Relaxed structures from a DFT study of an O vacancy near the interface of orthorhombic Hf0.5Zr0.5O2(100) on amorphous SiO2

They can include metastable forms and reference structures, such as a clean host or a free molecule. Learned potentials proposed many of the starting structures, and made any amorphous part.

A periodic cell (Hf50O347Si74Zr50, charge +2), relaxed in HSE06:
521
Lattice="11.3553 11.343 0 -11.2586 11.343 0 0 0 25.8547" pbc="T T T"
O -2.615 17.23 0.002
O -1.577 19.317 0.043
O 2.891 5.979 0.122
O -0.101 10.246 0.053
O -0.059 21.588 0.079
O -6.329 7.632 0.212
O -4.015 8.834 0.219
O -4.496 12.387 0.206
O 6.776 12.419 0.225
O 2.931 17.34 0.161
O 0.372 6.766 0.286
O 4.956 7.654 0.265
O 7.267 8.846 0.294
O -1.933 13.219 0.272
O 9.352 13.239 0.33
O 0.392 18.12 0.33
O -8.851 10.913 0.36
O 2.457 10.903 0.396
O -6.347 15.452 0.416
O 4.928 15.465 0.435
Zr -8.839 13.162 0.943
Zr -2.175 4.118 0.967
Hf 1.116 4.968 0.951
Hf -7.741 9.267 1.001
Zr 2.468 13.168 0.971
Zr -2.14 15.453 0.959
Hf 1.143 16.311 0.954
Hf 3.561 9.278 1.067
Zr 0 8.574 1.174
Zr 0.027 19.923 1.225
Zr 4.653 5.821 1.275
Zr -4.461 10.65 1.278
Zr 6.828 10.692 1.307
Zr 4.696 17.186 1.298
Hf -3.066 7.383 1.367
Hf -0.784 11.942 1.436
Hf -5.328 14.102 1.376
Hf 5.955 14.13 1.399
Hf -3.037 18.731 1.427
Hf 10.507 11.935 1.456
O -2.499 10.745 1.753
O 8.784 10.746 1.779
O -7.014 12.95 1.788
O 4.29 12.955 1.814
O -0.376 3.712 1.862
O -4.704 6.199 1.866
O 1.866 8.432 1.884
O -0.346 15.056 1.858
O -4.675 17.536 1.888
O 1.913 19.814 1.878
O -6.008 10.089 2.375
O 5.333 10.086 2.448
O -3.56 14.659 2.445
O 0.928 1.083 2.475
O 2.039 3.383 2.459
O -1.398 7.923 2.535
O 0.985 12.436 2.469
O 7.745 14.669 2.46
O 2.064 14.752 2.463
O -2.406 5.607 2.581
O 3.203 5.575 2.626
O -7.146 7.906 2.62
O -2.372 16.952 2.615
O -1.361 19.272 2.588
O 4.15 7.93 2.719
O -0.253 10.219 2.687
O 3.253 16.933 2.663
O -0.239 21.57 2.717
O -4.785 12.355 2.785
O 6.523 12.37 2.779
O 0.716 6.152 2.923
O -3.821 8.727 2.902
O 0.756 17.52 2.948
O 7.49 8.674 3.006
O 3.025 10.747 3.044
O -8.306 10.756 3.048
O -5.953 15.38 3.012
O 5.347 15.396 3.025
O -1.503 1.628 3.128
O -1.457 12.97 3.107
Zr 0.269 2.839 3.616
Zr -4.24 5.115 3.643
Zr 2.412 7.314 3.61
Zr -6.69 11.837 3.592
Zr 4.647 11.85 3.639
Zr 0.308 14.195 3.624
Zr 2.472 18.685 3.598
Zr -2.022 9.696 3.686
Zr 9.257 9.694 3.746
Zr -4.187 16.454 3.661
Hf -5.655 8.591 3.913
Hf 3.456 4.071 3.996
Hf -0.99 6.294 4
Hf 5.655 8.595 4.005
Hf -10.063 10.886 3.997
Hf 1.273 10.887 3.986
Hf -3.295 13.153 4.033
Hf 8.006 13.156 4.035
Hf 3.475 15.432 4.025
Hf -0.947 17.657 4.034
O -0.931 4.248 4.534
O -5.461 6.548 4.459
O 5.854 6.529 4.503
O 1.288 8.801 4.507
O -3.159 11.099 4.537
O -7.699 13.342 4.498
O 3.57 13.343 4.485
O -0.896 15.609 4.529
O 1.315 20.152 4.518
O 8.113 11.111 4.553
O -1.704 8.091 5.029
O -6.209 10.345 5.001
O 0.587 12.63 5.034
O 0.527 1.29 5.065
O 2.795 5.806 5.095
O 5.074 10.352 5.07
O -3.94 14.904 5.066
O 7.366 14.911 5.07
O 2.816 17.182 5.126
O -1.67 19.452 5.086
O 1.706 3.548 5.225
O -2.809 5.819 5.201
O -7.349 8.099 5.22
O -0.578 10.383 5.269
O 1.746 14.91 5.251
O -2.777 17.187 5.261
O -0.522 21.73 5.307
O 4.014 8.071 5.374
O -4.975 12.619 5.443
O 6.257 12.649 5.36
O -4.299 8.818 5.595
O 0.226 6.54 5.697
O 6.992 8.846 5.71
O -8.805 11.121 5.719
O 2.498 11.092 5.735
O -2.036 13.399 5.741
O -6.533 15.603 5.73
O 4.746 15.629 5.717
O 0.248 17.903 5.732
O 9.241 13.375 5.777
Zr 0.089 8.644 6.244
Zr -2.185 4.08 6.284
Zr 4.623 6.305 6.277
Zr -4.4 10.821 6.26
Zr 6.871 10.907 6.315
Zr -8.922 13.154 6.281
Zr 2.385 13.154 6.285
Zr -2.121 15.442 6.298
Zr 4.642 17.708 6.254
Zr 0.139 19.99 6.292
Hf 1.394 5.129 6.606
Hf -3.15 7.423 6.55
Hf -7.64 9.692 6.564
Hf -0.868 11.997 6.596
Hf 10.433 11.977 6.639
Hf -3.108 18.81 6.621
Hf 3.678 9.698 6.665
Hf -5.359 14.213 6.696
Hf 5.924 14.246 6.658
Hf 1.439 16.517 6.663
O -4.848 6.25 7.082
O 1.929 8.564 7.134
O 1.998 19.948 7.125
O -0.341 4.007 7.181
O -2.621 10.921 7.222
O 8.694 10.857 7.192
O -7.117 13.142 7.237
O 4.198 13.132 7.207
O -0.283 15.377 7.17
O -4.82 17.656 7.175
O -1.379 7.951 7.618
O -5.902 10.282 7.626
O 0.887 12.507 7.594
O 0.853 1.175 7.658
O 3.163 5.68 7.666
O 5.433 10.267 7.702
O -3.604 14.824 7.713
O 7.696 14.8 7.718
O 3.22 17.053 7.709
O -1.357 19.363 7.67
O -2.501 5.703 7.831
O -6.99 8.01 7.791
O -0.268 10.229 7.827
O 2.036 3.42 7.913
O -2.443 17.088 7.881
O -0.213 21.616 7.888
O 6.577 12.556 7.984
O 2.062 14.785 7.957
O 4.236 8.067 8.074
O -3.761 8.637 8.185
O -4.788 12.593 8.159
O 0.789 6.259 8.327
O 0.833 17.699 8.34
O 7.528 8.593 8.414
O -8.237 10.839 8.375
O 3.086 10.898 8.379
O -1.453 13.178 8.383
O 5.321 15.354 8.418
O -1.514 1.779 8.455
O -5.959 15.399 8.451
Zr 2.442 7.428 8.836
Zr 0.197 2.904 8.918
Zr -4.356 5.243 8.88
Zr -2.08 9.742 8.879
Zr 9.225 9.798 8.943
Zr 0.248 14.297 8.933
Zr -4.243 16.627 8.907
Zr 2.577 18.868 8.861
Zr -6.575 11.96 8.978
Zr 4.817 12.031 8.968
Hf -1.059 6.406 9.15
Hf 1.223 10.899 9.121
Hf -5.583 8.752 9.196
Hf -10.081 10.913 9.218
Hf -1 17.87 9.206
Hf 3.487 4.049 9.286
Hf 3.503 15.474 9.345
Hf 5.737 8.763 9.404
Hf -3.245 13.273 9.36
Hf 7.991 13.286 9.354
O -5.539 6.68 9.644
O 1.329 8.829 9.677
O 1.259 20.194 9.666
O 5.727 6.639 9.804
O -0.837 15.823 9.812
O -0.946 4.385 9.869
O 8.174 11.281 9.903
O -2.864 11.326 10.011
O -7.641 13.375 10.044
O 3.658 13.406 10.029
O 0.722 12.651 10.093
O 0.607 1.319 10.244
O -1.576 8.133 10.187
O 2.857 5.843 10.263
O -6.009 10.499 10.259
O 5.19 10.547 10.298
O -3.835 15.091 10.347
O 2.811 17.263 10.267
O -1.62 19.57 10.282
O -2.846 6.002 10.375
O -7.373 8.274 10.398
O -0.533 10.405 10.367
O 7.396 15.093 10.399
O 1.621 3.615 10.483
O -2.814 17.393 10.451
O -0.548 21.837 10.46
O 6.273 12.873 10.632
O 1.72 14.968 10.634
O -4.017 9.017 10.67
O 0.183 6.562 11.048
O 4.135 8.312 10.997
O 2.246 10.986 11.044
O -4.841 12.783 10.953
O -1.925 13.649 11.047
O 4.775 15.793 11.044
O 7.054 8.983 11.093
O -9.019 10.977 11.091
O 0.138 17.995 11.055
O -2.111 2.269 11.217
O -6.526 15.654 11.168
Zr 0.204 8.727 11.446
Zr 4.523 17.921 11.393
Zr -2.255 4.322 11.489
Zr 4.537 6.411 11.475
Zr 2.257 13.004 11.481
Zr -2.076 15.682 11.452
Zr 0.224 20.103 11.474
Hf -1.219 11.833 11.644
Zr -9.051 13.042 11.6
Hf 1.34 5.137 11.734
Hf -2.959 7.606 11.722
Zr -4.398 10.758 11.734
Zr 6.82 11.044 11.694
Hf 10.236 11.906 11.829
Hf 1.366 16.692 11.861
Hf -2.999 18.936 11.94
Hf -5.116 14.461 11.969
O -4.889 6.675 12.095
Hf 5.946 14.453 12.064
O 1.853 8.539 12.347
Hf 3.336 9.848 12.323
O -4.873 17.64 12.315
O 1.949 19.827 12.307
Hf -7.965 9.818 12.515
O 8.563 11.212 12.546
O -0.303 15.404 12.512
O -0.428 4.188 12.62
O 0.37 12.881 12.589
O -2.835 11.423 12.651
O 0.411 1.788 12.788
O 2.582 3.418 12.892
O 2.731 6.132 12.856
O -1.366 8.227 12.859
O 3.533 12.114 12.92
O 3.157 17.321 12.852
O -1.35 19.67 12.902
O -2.519 5.925 12.96
O -0.375 10.405 12.953
O -2.349 17.156 13.01
O -6.645 8.112 13.071
O -5.911 10.855 13.148
O -8.024 12.044 13.089
O 6.142 12.639 13.112
O -0.191 21.795 13.071
O -3.996 4.045 13.211
O -4.03 8.758 13.198
O 5.278 10.351 13.152
O -3.479 15.028 13.178
O 1.992 14.647 13.252
Si -5.145 7.637 13.432
Si 0.378 14.258 13.406
O -5.951 13.551 13.47
O 4.54 14.681 13.504
Si -0.031 3.05 13.732
O 7.309 8.087 13.748
Si 4.905 11.827 13.801
O 0.947 17.239 13.783
Si 6.303 6.888 13.863
Si -6.602 12.141 13.892
O 4.694 7.125 13.986
Si -0.959 9.33 14.018
Si -3.562 5.383 14.1
Si -0.858 20.699 14.086
Si -3.098 16.299 14.184
O 2.829 9.834 14.302
Si 3.252 6.444 14.384
O -8.531 9.884 14.384
Si 3.233 14.847 14.388
Si 2.414 17.511 14.351
Si 2.549 3.671 14.511
O -4.72 6.491 14.535
O -1.058 2.331 14.74
O 0.958 3.929 14.666
O 0.326 8.762 14.797
O -4.472 16.981 14.761
O 0.403 20.046 14.836
O -0.154 14.065 14.86
O 3.386 4.969 15.008
O -2.127 9.598 15.103
Si 1.875 8.967 15.246
O 9.245 9.627 15.177
O 3.031 16.243 15.151
O 2.446 7.426 15.324
O 2.637 18.79 15.283
Si 1.944 20.26 15.302
O 4.833 12.042 15.413
O -2.744 5.101 15.456
O -6.577 12.063 15.522
O 2.899 13.678 15.452
O -8.393 13.787 15.474
O -2.172 16.189 15.486
O 0.15 0.216 15.976
O 0.393 11.669 15.988
Si -0.641 1.613 16.159
Si -0.172 13.161 16.198
O -1.833 7.395 16.449
Si 4.133 13.176 16.372
Si -7.19 13.279 16.423
O -1.739 18.675 16.431
O 5.058 14.519 16.513
Si -2.15 8.979 16.622
O -1.731 13.015 16.572
O -6.196 14.549 16.589
Si -1.995 5.817 16.722
Si -2.048 20.259 16.653
O 1.716 9.581 16.753
Si -1.725 17.1 16.775
O 1.784 20.895 16.79
O 9.304 12.644 16.857
O -0.614 5.035 17.01
O 0.254 2.611 17.072
Si 0.48 10.541 17.175
O -0.315 16.467 17.243
Si 0.527 21.831 17.192
O 0.631 14.019 17.304
O 7.772 9.108 17.418
O -3.581 9.165 17.408
O -0.926 9.732 17.377
O -3.759 14.399 17.393
O 7.467 14.434 17.377
O -0.827 20.958 17.467
Si -5.214 14.919 17.815
Si 6.002 14.971 17.75
O 3.682 12.746 17.869
O -7.673 12.86 17.914
Si -2.51 13.532 17.884
Si -0.331 3.79 18.025
Si 8.591 13.498 18.024
O -2.763 5.596 18.097
O 6.061 16.552 18.12
O -2.647 16.877 18.061
Si -0.098 15.162 18.191
O -5.167 16.494 18.203
O -10.477 11.365 18.505
O 0.709 11.403 18.527
O -1.648 3.114 18.708
O -3.026 12.251 18.694
O -1.473 14.462 18.72
Si -4.296 8.927 18.882
Si 7.085 8.879 18.898
Si -4.053 5.835 18.999
O 7.907 12.43 19
O 5.485 14.169 19.041
Si -3.896 17.13 19.022
O -5.701 14.066 19.096
O 0.652 4.269 19.202
O -5.91 9.031 19.169
O 5.472 9.008 19.174
O -4.033 7.402 19.299
O 7.364 7.356 19.311
Si 4.226 13.216 19.349
Si -7.032 13.196 19.38
O 0.792 15.587 19.438
O 1.248 6.83 19.61
O 1.277 18.22 19.713
O 0.654 9.342 19.939
O 7.79 9.923 19.899
O -3.609 9.981 19.888
Si 0.286 10.893 20.006
O 10.033 11.265 19.997
Si -2.808 11.369 20.021
Si 0.331 22.305 19.974
Si 8.455 11.372 20.088
O -6.609 11.839 20.117
O 4.721 11.91 20.132
O 0.593 20.731 20.069
Si 1.129 5.36 20.283
O -1.272 11.05 20.266
O -3.915 5.045 20.388
O 3.108 8.591 20.391
O -8.258 8.675 20.431
O 3.261 14.007 20.401
O -3.772 16.377 20.44
Si 1.23 16.763 20.422
Si 1.553 8.156 20.495
O -7.952 13.983 20.46
Si -6.654 8.753 20.608
Si 4.699 8.755 20.601
Si 1.551 19.566 20.579
O 2.597 5.051 20.855
O 2.714 16.479 20.962
O 1.03 11.708 21.163
O -10.343 11.785 21.166
O -6.198 15.757 21.237
O -6.123 7.409 21.347
O -3.3 12.241 21.26
O 5.114 15.599 21.281
Si 3.558 3.921 21.447
O 5.261 7.449 21.374
O 8.111 11.991 21.51
Si 3.58 15.228 21.458
O 0.177 5.457 21.602
O -6.278 9.903 21.688
O 5.022 9.938 21.661
Si -6.612 11.47 21.7
Si 4.714 11.51 21.704
Si 6.628 15.893 21.689
Si -4.68 15.96 21.712
O 0.24 16.839 21.704
O 1.003 7.897 22
O 1.054 19.289 22.1
O 7.328 14.527 22.178
O -4.092 14.58 22.283
O -8.039 11.718 22.36
O 3.302 11.774 22.382
Si -4.063 12.985 22.434
O -5.548 12.363 22.524
O 5.782 12.391 22.537
Si 7.295 12.947 22.479
Si -9.601 11.978 22.572
Si 1.726 11.956 22.581
O -4.797 5.714 22.819
Si 0.449 6.57 22.765
Si 0.483 17.963 22.849
Si -5.826 6.97 22.879
Si 5.507 7.021 22.914
O -4.723 17.11 22.855
O 3.336 3.697 23.042
O 3.341 14.991 23.046
O 1.387 2.114 23.17
O 1.394 13.421 23.184
O -0.892 6.696 23.656
O 4.124 6.685 23.662
O -5.114 8.171 23.729
O -10.111 10.909 23.691
O 1.25 10.873 23.698
O 4.162 17.974 23.659
O -0.87 18.102 23.712
O 1.639 6.229 23.792
O 6.198 8.218 23.785
O -3.217 12.719 23.795
O 8.103 12.764 23.865
O 1.663 17.569 23.862
Si 2.498 2.842 24.136
Si 2.503 14.158 24.149
Si 2.835 6.935 24.64
Si 2.898 18.259 24.655
O -7.95 13.076 24.97
O 3.325 13.061 24.988
O 2.753 19.794 25.142
O 2.68 8.455 25.172
Si -5.399 8.654 25.223
Si -1.09 6.413 25.253
Si 5.895 8.676 25.283
Si -10.178 11.084 25.276
Si 1.157 11.075 25.279
Si -3.324 13.228 25.296
Si -1.07 17.78 25.299
Si 7.964 13.261 25.353
O 1.866 3.558 25.507
O -0.605 4.777 25.548
O 1.892 14.903 25.513
O -0.577 16.137 25.55
O -6.068 10.078 25.615
O 5.222 10.099 25.671
O -3.812 14.726 25.67
O 7.481 14.761 25.705
O 0.584 1.204 25.809
O -2.641 5.877 25.818
O -1.595 7.958 25.837
O 0.651 12.539 25.802
